Relaxed point defects in GaSnO3 (P-31m)

Each is one defect in a periodic cell, named by the atoms that it adds and removes. Nearby atoms may have rearranged, and its site needn't be the most stable one. Unless it was free, the lattice is the bulk crystal's, which may come from another functional.

O in place of one Ga atom (Ga15O49Sn16, charge -3), loosely relaxed in r2SCAN:
80
Lattice="-5.1096 -8.8501 0 -10.2192 0 0 0 0 -12.9984" pbc="T T T"
O -5.961 -4.522 -12.473
O -5.754 -7.857 -12.383
O -13.222 -5.501 -12.392
O -8.435 -6.123 -11.99
O -11 -7.214 -11.9
O -3.612 -2.799 -11.915
O -6.036 -1.553 -11.909
O -3.217 -0.064 -11.88
O -13.347 -8.674 -11.836
O -10.497 -4.48 -11.773
O -8.739 -2.508 -11.805
O -11.319 -1.933 -11.805
Sn -12.45 -4.074 -11.246
Sn -10.062 -0.426 -11.247
Sn -5.063 -0.007 -11.171
O -6.415 -4.362 -11.087
Sn -8.427 -4.367 -11.019
Sn -12.731 -4.415 -8.376
Sn -10.247 -0.097 -8.383
Sn -7.778 -4.417 -8.313
Sn -5.122 -0.012 -8.348
O -4.225 -7.317 -7.694
O -6.794 -6.016 -7.655
O -4.374 -4.441 -7.685
O -9.339 -7.278 -7.55
O -11.866 -6.042 -7.628
O -6.778 -2.853 -7.601
O -11.851 -2.831 -7.562
O -9.323 -1.654 -7.558
O -4.211 -1.592 -7.57
O -6.949 -0.036 -7.576
O -1.866 -0.028 -7.627
O -9.583 -4.433 -7.485
Ga -5.127 -5.926 -6.567
Ga -12.829 -7.401 -6.523
Ga -7.669 -7.371 -6.492
Ga -5.111 -3 -6.514
Ga -10.259 -5.893 -6.406
Ga -7.706 -1.52 -6.444
Ga -2.551 -1.503 -6.446
Ga -10.251 -2.971 -6.342
O -6.016 -7.302 -5.484
O -3.494 -6.013 -5.496
O -5.869 -4.463 -5.491
O -11.181 -7.289 -5.398
O -8.57 -6.001 -5.378
O -3.477 -2.902 -5.415
O -6.039 -1.622 -5.398
O -0.904 -1.528 -5.358
O -8.45 -0.018 -5.421
O -3.293 -0.011 -5.4
O -11.059 -4.45 -5.335
O -8.558 -2.919 -5.34
Sn -5.133 -0.023 -4.681
Sn -5.122 -8.789 -4.443
Sn -7.601 -4.476 -4.446
Sn -2.659 -4.493 -4.44
Sn -10.209 -8.841 -1.916
O -4.809 -4.16 -1.605
Sn -5.258 -8.24 -1.487
O -6.676 -6.548 -1.485
Sn -2.956 -4.922 -1.5
Sn -7.003 -4.582 -1.537
O -13.933 -6.98 -1.438
O -11.515 -6.067 -1.295
O -1.956 -0.252 -1.276
O -6.846 -2.615 -1.178
O -11.975 -8.797 -1.067
O -9.209 -7.361 -1.125
O -4.231 -1.559 -1.12
O -9.066 -4.377 -0.976
O -11.982 -3.236 -0.907
O -9.485 -1.221 -0.88
Ga -10.017 -5.928 -0.157
Ga -10.164 -2.937 -0.242
Ga -5.17 -2.871 -0.085
Ga -2.592 -1.58 -0.098
Ga -7.589 -7.525 -0.032
Ga -12.606 -7.278 -0.004
Ga -7.666 -1.348 -0.02

O in place of one Ga atom (Ga15O49Sn16, charge +2, atomic moments summing to 0.8 μB), loosely relaxed in r2SCAN:
80
Lattice="-5.1096 -8.8501 0 -10.2192 0 0 0 0 -12.9984" pbc="T T T"
Ga -12.832 -7.324 -12.971
Ga -7.665 -7.406 -12.909
O -5.564 -5.571 -12.701
O -5.946 -4.59 -11.966
O -3.494 -2.897 -11.985
O -11.135 -7.301 -11.945
O -8.643 -6.046 -11.872
O -10.888 -4.419 -11.868
O -8.592 -2.832 -11.908
O -11.13 -1.599 -11.898
O -5.994 -1.644 -11.948
O -8.418 -0.006 -11.939
O -3.305 -0.039 -11.899
O -13.674 -6.054 -11.791
O -6.176 -7.271 -11.642
Sn -12.753 -4.437 -11.161
Sn -10.211 -0.019 -11.122
Sn -5.142 -0.032 -11.143
Sn -8.031 -4.439 -10.977
Sn -2.55 -4.412 -8.352
Sn -10.202 -0.012 -8.323
Sn -5.101 -0.002 -8.347
Sn -7.631 -4.426 -8.22
O -14.405 -7.275 -7.583
O -9.292 -7.265 -7.602
O -11.855 -6.001 -7.605
O -6.717 -6.041 -7.607
O -9.497 -4.426 -7.607
O -4.378 -4.423 -7.594
O -11.845 -2.835 -7.588
O -6.715 -2.813 -7.608
O -9.283 -1.596 -7.577
O -4.181 -1.581 -7.589
O -6.928 -0.001 -7.587
O -1.811 -0.004 -7.582
Ga -12.758 -7.372 -6.506
Ga -7.662 -7.387 -6.499
Ga -10.219 -5.907 -6.511
Ga -5.085 -5.902 -6.495
Ga -10.213 -2.955 -6.49
Ga -5.083 -2.941 -6.49
Ga -7.643 -1.465 -6.483
Ga -2.55 -1.476 -6.495
O -13.485 -8.848 -5.398
O -11.127 -7.257 -5.416
O -6.02 -7.257 -5.402
O -13.674 -6.01 -5.415
O -8.565 -6.005 -5.422
O -10.93 -4.43 -5.414
O -5.836 -4.426 -5.425
O -8.556 -2.856 -5.413
O -3.451 -2.847 -5.407
O -11.121 -1.587 -5.403
O -6.011 -1.59 -5.394
O -3.264 -0.001 -5.399
Sn -15.32 -8.845 -4.674
Sn -10.211 -8.84 -4.669
Sn -12.756 -4.432 -4.652
Sn -7.648 -4.439 -4.656
Sn -10.223 -8.744 -1.892
Sn -7.69 -4.39 -1.87
Sn -2.586 -4.419 -1.87
Sn -10.19 -0.023 -1.854
O -4.465 -4.295 -1.274
O -14.317 -7.278 -1.238
O -4.14 -1.468 -1.16
O -12.026 -8.824 -1.07
O -9.24 -7.212 -1.102
O -11.884 -5.974 -1.065
O -9.491 -4.426 -1.08
O -6.759 -2.859 -1.062
O -1.642 -2.838 -1.102
O -9.276 -1.614 -1.108
O -6.865 -8.805 -1.018
O -6.77 -5.969 -0.967
Ga -5.033 -2.835 -0.192
Ga -10.242 -5.908 -0.022
Ga -10.232 -2.946 -0.029
Ga -7.652 -1.465 -0.006
Ga -2.526 -1.469 -0.003

O in place of one Ga atom (Ga15O49Sn16, charge -2, atomic moments summing to 0.9 μB), loosely relaxed in r2SCAN:
80
Lattice="-5.1096 -8.8501 0 -10.2192 0 0 0 0 -12.9984" pbc="T T T"
Ga -12.592 -7.304 -12.992
Ga -7.647 -1.375 -12.968
O -5.722 -7.836 -12.391
O -13.229 -5.519 -12.398
O -5.971 -4.498 -12.262
O -8.388 -6.077 -11.997
O -3.587 -2.802 -11.957
O -10.969 -7.238 -11.919
O -5.99 -1.589 -11.913
O -3.201 -0.062 -11.901
O -13.339 -8.708 -11.818
O -10.507 -4.505 -11.777
O -8.7 -2.582 -11.799
O -11.283 -1.944 -11.823
Sn -12.457 -4.087 -11.249
Sn -10.075 -0.412 -11.233
Sn -5.039 -0.027 -11.17
O -6.339 -4.3 -10.994
Sn -8.53 -4.397 -10.945
Sn -12.746 -4.402 -8.36
Sn -10.258 -0.096 -8.359
Sn -5.132 -0.001 -8.35
Sn -7.801 -4.402 -8.238
O -4.236 -7.309 -7.7
O -6.807 -6.012 -7.674
O -4.393 -4.429 -7.693
O -9.354 -7.261 -7.558
O -11.883 -6.032 -7.632
O -6.787 -2.834 -7.609
O -1.648 -2.817 -7.554
O -9.332 -1.658 -7.555
O -4.222 -1.58 -7.568
O -6.96 -0.024 -7.582
O -1.882 -0.022 -7.631
O -9.62 -4.422 -7.476
Ga -5.133 -5.923 -6.587
Ga -12.843 -7.391 -6.529
Ga -7.683 -7.375 -6.51
Ga -5.113 -2.982 -6.522
Ga -7.717 -1.494 -6.452
Ga -10.291 -5.891 -6.408
Ga -2.565 -1.491 -6.441
Ga -10.281 -2.955 -6.332
O -6.037 -7.281 -5.493
O -3.512 -6.004 -5.502
O -5.876 -4.454 -5.506
O -8.421 -8.849 -5.406
O -11.196 -7.285 -5.402
O -8.588 -5.998 -5.39
O -3.491 -2.895 -5.409
O -6.055 -1.617 -5.398
O -0.919 -1.512 -5.354
O -8.464 -0.004 -5.427
O -11.071 -4.442 -5.323
O -8.573 -2.902 -5.344
Sn -5.149 -0.018 -4.683
Sn -5.136 -8.768 -4.451
Sn -7.621 -4.468 -4.529
Sn -2.675 -4.488 -4.442
Sn -10.193 -8.797 -1.928
Sn -7.088 -4.604 -1.71
Sn -5.215 -8.255 -1.501
Sn -2.949 -4.937 -1.517
O -4.821 -4.211 -1.526
O -13.902 -7.004 -1.439
O -6.636 -6.505 -1.427
O -11.518 -6.101 -1.295
O -1.917 -0.235 -1.284
O -4.199 -1.541 -1.174
O -9.165 -7.339 -1.133
O -6.84 -2.736 -1.056
O -11.949 -8.846 -1.047
O -9.101 -4.396 -1.048
O -11.968 -3.249 -0.924
O -9.444 -1.243 -0.878
Ga -10.151 -2.947 -0.274
Ga -10.011 -5.932 -0.174
Ga -5.109 -2.857 -0.155
Ga -2.554 -1.577 -0.121
Ga -7.558 -7.517 -0.025

O in place of one Sn atom (Ga16O49Sn15, charge +2), loosely relaxed in r2SCAN:
80
Lattice="-5.1096 -8.8501 0 -10.2192 0 0 0 0 -12.9984" pbc="T T T"
Ga -10.28 -5.909 -12.985
Ga -5.148 -2.915 -12.99
Ga -12.828 -7.381 -12.915
Ga -7.698 -1.472 -12.934
O -8.468 -8.831 -11.967
O -11.169 -7.25 -11.872
O -8.576 -6.047 -11.907
O -3.531 -5.961 -11.913
O -5.843 -4.456 -11.897
O -10.962 -4.388 -11.883
O -8.609 -2.888 -11.912
O -3.464 -2.799 -11.905
O -6.041 -1.586 -11.879
O -8.396 -0.018 -11.909
O -0.842 -1.235 -11.831
O -5.924 -7.818 -11.702
O -0.232 -0.087 -11.351
Sn -10.263 -8.841 -11.11
Sn -7.684 -4.445 -11.131
Sn -2.589 -4.409 -11.128
Sn -12.749 -4.42 -8.354
Sn -7.635 -4.44 -8.357
Sn -5.1 -0.003 -8.352
O -14.331 -7.164 -7.717
O -9.221 -1.691 -7.719
O -1.908 -0.002 -7.727
O -9.321 -7.269 -7.573
O -11.813 -5.973 -7.571
O -6.732 -5.997 -7.552
O -9.445 -4.464 -7.564
O -4.339 -4.393 -7.561
O -11.843 -2.862 -7.552
O -6.705 -2.885 -7.571
O -4.212 -1.589 -7.574
Sn -10.183 -0.002 -7.467
O -6.899 -0.003 -7.547
Ga -7.684 -7.378 -6.542
Ga -12.726 -7.334 -6.537
Ga -10.193 -5.902 -6.455
Ga -5.063 -5.863 -6.529
Ga -10.171 -2.993 -6.534
Ga -5.086 -2.955 -6.453
Ga -7.616 -1.522 -6.537
Ga -2.575 -1.479 -6.544
O -5.891 -7.458 -5.628
O -10.998 -1.396 -5.633
O -8.588 -0.003 -5.633
O -11.141 -7.264 -5.376
O -13.668 -6.021 -5.385
O -8.539 -6.046 -5.364
O -5.793 -4.457 -5.356
O -10.899 -4.4 -5.361
O -8.56 -2.833 -5.386
O -3.43 -2.809 -5.367
O -6.031 -1.592 -5.376
O -3.238 -0.004 -5.406
Sn -12.75 -4.425 -4.653
Sn -5.076 -0.003 -4.668
Sn -7.644 -4.429 -4.647
Sn -10.194 -0.003 -4.44
Sn -10.326 -8.849 -1.905
Sn -12.736 -4.367 -1.852
Sn -7.657 -4.457 -1.848
Sn -0.025 -0.012 -1.678
O -12.129 -8.841 -1.099
O -7.014 -8.833 -1.119
O -9.407 -7.253 -1.149
O -9.508 -4.48 -1.118
O -4.382 -4.338 -1.148
O -9.34 -1.627 -1.061
O -4.27 -1.567 -1.13
O -4.266 -7.243 -1.02
O -6.744 -6.053 -0.98
O -11.934 -5.98 -1.034
O -6.801 -2.859 -1.049
O -1.625 -2.775 -0.985
Ga -7.828 -7.391 -0.094
Ga -5.049 -5.763 -0.082
Ga -2.681 -1.435 -0.054
Ga -10.168 -3.037 -0.029

O in place of one Sn atom (Ga16O49Sn15, charge -2), loosely relaxed in r2SCAN:
80
Lattice="-5.1096 -8.8501 0 -10.2192 0 0 0 0 -12.9984" pbc="T T T"
Ga -10.2 -3.024 -12.891
Ga -7.612 -1.528 -12.889
Ga -12.632 -7.414 -12.811
Ga -4.951 -6.022 -12.755
Ga -2.593 -1.616 -12.81
Ga -7.633 -7.57 -12.745
O -10.901 -7.234 -12.015
O -10.705 -4.652 -11.962
O -3.616 -3.025 -12.017
O -5.95 -1.906 -11.959
O -8.463 -6.077 -11.948
O -13.45 -5.889 -11.868
O -5.831 -4.564 -11.944
O -8.53 -2.929 -11.89
O -3.507 -0.146 -11.866
O -11.446 -2.254 -11.611
O -7.656 -0.064 -11.611
O -6.047 -7.232 -11.302
Sn -12.463 -4.174 -11.216
Sn -5.485 -0.145 -11.207
Sn -7.619 -4.502 -11.149
O -5.41 -8.408 -10.655
Sn -5.239 -8.649 -8.598
Sn -10.29 -8.765 -8.447
Sn -7.723 -4.341 -8.38
Sn -2.608 -4.33 -8.44
O -7 -8.742 -7.664
O -4.275 -7.169 -7.669
O -9.567 -4.316 -7.658
O -6.824 -2.731 -7.658
O -9.428 -1.391 -7.738
O -12.099 -8.74 -7.598
O -9.385 -7.183 -7.632
O -11.934 -5.905 -7.604
O -6.808 -5.93 -7.621
O -4.433 -4.322 -7.636
O -1.725 -2.75 -7.595
O -4.265 -1.475 -7.603
Ga -10.291 -2.823 -6.578
Ga -7.753 -1.357 -6.581
Ga -12.848 -7.284 -6.541
Ga -7.733 -7.291 -6.542
Ga -10.292 -5.805 -6.534
Ga -5.165 -5.808 -6.546
Ga -5.172 -2.848 -6.535
Ga -2.615 -1.374 -6.54
O -8.637 -5.897 -5.471
O -10.999 -4.316 -5.453
O -5.918 -4.328 -5.475
O -8.635 -2.758 -5.491
O -6.108 -1.49 -5.453
O -13.587 -8.759 -5.427
O -8.45 -8.754 -5.445
O -11.199 -7.177 -5.42
O -6.087 -7.174 -5.409
O -3.54 -5.919 -5.448
O -3.532 -2.75 -5.42
O -0.966 -1.472 -5.424
Sn -10.286 -8.772 -4.651
Sn -2.605 -4.338 -4.656
Sn -5.177 -8.752 -4.61
Sn -7.724 -4.337 -4.626
Sn -7.507 -4.702 -1.802
Sn -12.733 -4.525 -1.841
Sn -5.042 -0.083 -1.844
Sn -10.202 -0.034 -1.678
O -9.122 -7.365 -1.193
O -11.79 -6.142 -1.213
O -4.389 -4.631 -1.193
O -9.375 -4.506 -1.186
O -6.741 -2.988 -1.184
O -4.116 -1.709 -1.211
O -11.805 -2.953 -1.106
O -6.866 -0.105 -1.102
O -6.59 -6.284 -0.963
O -9.299 -1.595 -0.887
O -14.348 -7.454 -0.729
O -1.698 -0.15 -0.722
Ga -10.079 -5.991 -0.163
Ga -5.102 -3.115 -0.163

O in place of one Sn atom (Ga16O49Sn15, charge -4), loosely relaxed in r2SCAN:
80
Lattice="-5.1096 -8.8501 0 -10.2192 0 0 0 0 -12.9984" pbc="T T T"
Ga -12.802 -7.429 -12.947
Ga -7.714 -7.367 -12.943
Ga -5.088 -5.851 -12.945
Ga -2.49 -1.476 -12.946
O -8.232 -3.436 -12.475
Sn -10.148 -0.117 -12.26
O -10.951 -4.505 -12.055
O -5.948 -1.617 -12.058
O -11.158 -7.272 -11.977
O -8.821 -6.109 -11.962
O -5.621 -4.262 -11.963
O -3.447 -2.821 -11.975
O -13.601 -5.931 -11.869
O -3.387 -0.034 -11.868
O -11.116 -1.871 -11.841
O -8.146 -0.157 -11.843
O -6.354 -6.69 -11.702
Sn -7.392 -4.888 -11.277
Sn -12.705 -4.343 -11.182
Sn -5.213 -0.017 -11.187
O -5.259 -8.584 -10.277
Sn -7.677 -4.405 -8.463
Sn -10.217 -8.841 -8.407
Sn -5.141 -8.798 -8.419
Sn -2.568 -4.425 -8.41
O -6.994 -8.828 -7.687
O -4.19 -7.209 -7.685
O -6.773 -5.973 -7.652
O -9.515 -4.403 -7.696
O -6.761 -2.813 -7.694
O -9.313 -1.573 -7.74
O -12.034 -8.828 -7.644
O -9.314 -7.252 -7.639
O -11.868 -6.002 -7.636
O -4.396 -4.412 -7.641
O -1.671 -2.844 -7.646
O -4.201 -1.575 -7.635
Ga -10.21 -5.872 -6.556
Ga -10.225 -2.891 -6.569
Ga -5.142 -2.947 -6.556
Ga -7.717 -1.444 -6.567
Ga -12.821 -7.383 -6.537
Ga -7.638 -7.352 -6.528
Ga -5.146 -5.912 -6.528
Ga -2.527 -1.441 -6.538
O -13.549 -8.842 -5.519
O -8.432 -8.83 -5.465
O -6.01 -7.294 -5.51
O -11.147 -7.236 -5.451
O -8.585 -5.968 -5.462
O -3.469 -5.963 -5.465
O -10.947 -4.402 -5.483
O -5.871 -4.402 -5.462
O -8.569 -2.864 -5.523
O -3.493 -2.816 -5.452
O -6.046 -1.573 -5.482
O -0.9 -1.54 -5.519
Sn -10.256 -8.841 -4.702
Sn -2.547 -4.389 -4.705
Sn -7.682 -4.398 -4.582
Sn -5.116 -8.845 -4.354
Sn -12.714 -4.438 -1.929
Sn -5.124 -0.055 -1.931
Sn -7.748 -4.272 -1.651
O -9.714 -4.501 -1.413
O -6.568 -2.684 -1.415
O -12.034 -8.83 -1.181
O -9.281 -7.332 -1.209
O -11.941 -6.112 -1.212
O -4.333 -4.477 -1.21
O -1.66 -2.842 -1.179
O -4.06 -1.561 -1.213
O -6.816 -5.888 -1.077
O -9.335 -1.527 -0.8
O -6.669 -8.797 -0.575
O -4.371 -7.47 -0.577
Ga -10.282 -5.965 -0.166
Ga -5.015 -2.925 -0.167
Ga -10.216 -3.04 -0.109
Ga -7.583 -1.519 -0.111

O in place of one Sn atom (Ga16O49Sn15, charge +1, atomic moments summing to 0.9 μB), loosely relaxed in r2SCAN:
80
Lattice="-5.1096 -8.8501 0 -10.2192 0 0 0 0 -12.9984" pbc="T T T"
Ga -10.251 -5.881 -12.979
Ga -5.14 -2.971 -12.98
Ga -12.783 -7.39 -12.948
Ga -7.671 -1.463 -12.949
O -6.027 -7.647 -12.015
O -0.919 -1.223 -12.033
O -3.423 -0.001 -11.979
O -11.146 -7.213 -11.861
O -8.578 -6.023 -11.9
O -3.496 -5.995 -11.902
O -5.843 -4.499 -11.878
O -10.954 -4.356 -11.878
O -8.604 -2.856 -11.901
O -3.468 -2.834 -11.903
O -6.032 -1.638 -11.863
O -8.269 -0.002 -11.886
O -0.366 0 -11.467
Sn -7.687 -4.423 -11.135
Sn -2.578 -4.431 -11.131
Sn -5.212 0 -11.123
Sn -12.752 -4.424 -8.358
Sn -7.642 -4.431 -8.355
Sn -5.105 -0.002 -8.363
O -14.334 -7.169 -7.696
O -9.225 -1.686 -7.697
O -1.903 -0.003 -7.718
O -9.327 -7.268 -7.571
O -11.815 -5.972 -7.56
O -9.45 -4.465 -7.553
O -4.342 -4.389 -7.554
O -6.706 -2.883 -7.558
O -4.218 -1.587 -7.57
O -6.736 -5.99 -7.543
O -11.848 -2.867 -7.541
O -6.897 -0.002 -7.528
Sn -10.187 -0.002 -7.409
Ga -7.688 -7.381 -6.543
Ga -12.728 -7.332 -6.523
Ga -5.062 -5.862 -6.523
Ga -10.172 -2.993 -6.523
Ga -7.62 -1.522 -6.523
Ga -2.579 -1.475 -6.543
Ga -10.197 -5.903 -6.444
Ga -5.087 -2.951 -6.443
O -5.885 -7.472 -5.631
O -10.995 -1.383 -5.631
O -8.61 -0.002 -5.622
O -11.141 -7.268 -5.362
O -13.667 -6.014 -5.378
O -8.539 -6.046 -5.361
O -10.906 -4.399 -5.351
O -8.559 -2.839 -5.376
O -3.429 -2.809 -5.361
O -6.03 -1.587 -5.362
O -3.243 -0.002 -5.408
O -5.797 -4.457 -5.35
Sn -12.755 -4.424 -4.627
Sn -7.647 -4.43 -4.628
Sn -5.07 -0.002 -4.643
Sn -10.203 -0.003 -4.376
Sn -5.129 -0.002 -1.883
Sn -7.659 -4.468 -1.826
Sn -2.546 -4.384 -1.833
Sn -0.075 -0.007 -1.557
O -7.119 -8.849 -1.242
O -9.37 -7.226 -1.133
O -4.19 -7.243 -1.102
O -9.504 -4.44 -1.095
O -4.393 -4.412 -1.101
O -9.292 -1.618 -1.109
O -4.257 -1.627 -1.133
O -6.927 0 -1.103
O -6.742 -6.06 -1.004
O -11.899 -5.973 -1.035
O -6.788 -2.88 -1.036
O -1.632 -2.793 -1.009
Ga -7.788 -7.409 -0.039
Ga -5.064 -5.885 -0.017
Ga -10.176 -2.963 -0.011
Ga -2.676 -1.444 -0.038

O in place of one Sn atom (Ga16O49Sn15, charge -1, atomic moments summing to 0.8 μB), loosely relaxed in r2SCAN:
80
Lattice="-5.1096 -8.8501 0 -10.2192 0 0 0 0 -12.9984" pbc="T T T"
Ga -12.699 -7.352 -12.801
Ga -10.237 -2.954 -12.836
Ga -7.661 -1.467 -12.838
Ga -2.622 -1.535 -12.802
O -10.948 -7.168 -12.044
O -8.461 -6.07 -12.001
O -5.851 -4.563 -12.002
O -3.655 -2.961 -12.046
O -13.534 -5.8 -11.945
O -10.751 -4.589 -11.945
O -5.988 -1.842 -11.946
O -3.547 -0.036 -11.946
O -8.555 -2.893 -11.847
O -12.813 -8.84 -11.586
O -1.277 -2.179 -11.586
Sn -7.632 -4.491 -11.176
Sn -12.526 -4.122 -11.207
Sn -5.506 -0.069 -11.215
O -5.978 -7.383 -10.766
O -5.316 -8.493 -10.458
Sn -10.263 -8.818 -8.435
Sn -5.15 -8.791 -8.372
Sn -7.679 -4.409 -8.397
Sn -2.57 -4.376 -8.442
O -6.979 -8.813 -7.653
O -4.216 -7.218 -7.652
O -9.335 -1.541 -7.686
O -12.07 -8.811 -7.581
O -9.342 -7.245 -7.629
O -11.898 -5.956 -7.616
O -6.768 -5.987 -7.606
O -9.512 -4.387 -7.644
O -4.391 -4.387 -7.63
O -6.781 -2.81 -7.644
O -1.672 -2.809 -7.582
O -4.23 -1.531 -7.616
Ga -12.797 -7.335 -6.53
Ga -7.7 -7.346 -6.534
Ga -10.251 -5.867 -6.546
Ga -5.125 -5.859 -6.534
Ga -10.246 -2.916 -6.539
Ga -5.131 -2.912 -6.545
Ga -7.69 -1.439 -6.539
Ga -2.586 -1.441 -6.53
O -8.603 -5.968 -5.46
O -5.868 -4.389 -5.46
O -8.597 -2.82 -5.457
O -13.553 -8.821 -5.423
O -8.409 -8.815 -5.436
O -11.163 -7.224 -5.432
O -6.041 -7.246 -5.422
O -3.499 -5.978 -5.436
O -10.956 -4.389 -5.442
O -3.5 -2.801 -5.432
O -6.059 -1.563 -5.442
O -0.922 -1.529 -5.424
Sn -10.253 -8.822 -4.687
Sn -2.571 -4.387 -4.681
Sn -5.138 -8.811 -4.606
Sn -7.683 -4.404 -4.648
Sn -12.7 -4.404 -1.901
Sn -5.173 -0.056 -1.892
Sn -7.583 -4.578 -1.846
Sn -10.215 -0.018 -1.705
O -9.258 -7.284 -1.31
O -4.398 -4.481 -1.312
O -11.863 -6.053 -1.214
O -9.427 -4.424 -1.175
O -6.793 -2.905 -1.176
O -4.164 -1.61 -1.215
O -6.647 -6.198 -1.071
O -11.823 -2.843 -1.095
O -6.966 -0.037 -1.095
O -9.342 -1.53 -0.816
O -14.426 -7.406 -0.733
O -1.711 -0.065 -0.734
Ga -10.169 -5.902 -0.19
Ga -5.142 -3 -0.192
Ga -7.828 -7.491 -0.043
Ga -4.936 -5.82 -0.045

O in place of one Sn atom (Ga16O49Sn15, charge -3, atomic moments summing to 0.7 μB), loosely relaxed in r2SCAN:
80
Lattice="-5.1096 -8.8501 0 -10.2192 0 0 0 0 -12.9984" pbc="T T T"
Ga -12.806 -7.424 -12.959
Ga -7.719 -7.364 -12.968
Ga -5.09 -5.846 -12.968
Ga -2.494 -1.469 -12.959
O -8.236 -3.43 -12.47
Sn -10.162 -0.095 -12.299
O -10.954 -4.492 -12.055
O -5.958 -1.606 -12.056
O -11.165 -7.267 -11.977
O -8.821 -6.11 -11.966
O -5.625 -4.264 -11.966
O -3.451 -2.811 -11.977
O -13.614 -5.939 -11.873
O -11.114 -1.845 -11.859
O -8.17 -0.147 -11.86
O -3.377 -0.028 -11.873
O -6.347 -6.705 -11.734
Sn -7.39 -4.898 -11.289
Sn -12.718 -4.346 -11.209
Sn -5.204 -0.008 -11.2
O -5.275 -8.556 -10.293
Sn -5.136 -8.806 -8.458
Sn -7.654 -4.443 -8.473
Sn -10.244 -8.846 -8.423
Sn -2.548 -4.403 -8.411
O -9.494 -4.415 -7.696
O -6.76 -2.836 -7.696
O -9.325 -1.549 -7.673
O -12.058 -8.835 -7.615
O -6.943 -8.833 -7.608
O -9.318 -7.271 -7.637
O -4.209 -7.255 -7.606
O -11.866 -5.995 -7.637
O -6.753 -6.006 -7.617
O -4.377 -4.417 -7.637
O -1.649 -2.824 -7.614
O -4.207 -1.569 -7.638
Ga -10.205 -5.88 -6.557
Ga -5.136 -2.952 -6.557
Ga -10.204 -2.93 -6.568
Ga -7.691 -1.478 -6.568
Ga -12.797 -7.363 -6.534
Ga -7.664 -7.355 -6.521
Ga -5.129 -5.892 -6.52
Ga -2.556 -1.448 -6.535
O -11.142 -7.247 -5.456
O -8.577 -5.97 -5.464
O -10.945 -4.408 -5.486
O -5.871 -4.407 -5.464
O -8.569 -2.859 -5.506
O -3.485 -2.823 -5.456
O -6.039 -1.574 -5.486
O -13.517 -8.849 -5.442
O -8.42 -8.835 -5.448
O -6.021 -7.275 -5.419
O -3.47 -5.979 -5.448
O -0.909 -1.569 -5.443
Sn -10.252 -8.846 -4.682
Sn -2.543 -4.395 -4.695
Sn -7.678 -4.403 -4.558
Sn -10.219 -0.003 -4.56
Sn -12.716 -4.431 -1.908
Sn -5.131 -0.052 -1.919
Sn -7.759 -4.258 -1.635
O -9.721 -4.495 -1.415
O -6.573 -2.677 -1.415
O -12.046 -8.824 -1.191
O -9.29 -7.324 -1.213
O -11.941 -6.107 -1.212
O -4.34 -4.465 -1.214
O -1.661 -2.827 -1.19
O -4.067 -1.559 -1.213
O -6.823 -5.881 -1.093
O -9.336 -1.526 -0.835
O -6.683 -8.793 -0.623
O -4.369 -7.458 -0.623
Ga -10.287 -5.957 -0.165
Ga -5.024 -2.917 -0.166
Ga -10.219 -3.029 -0.115
Ga -7.593 -1.513 -0.116
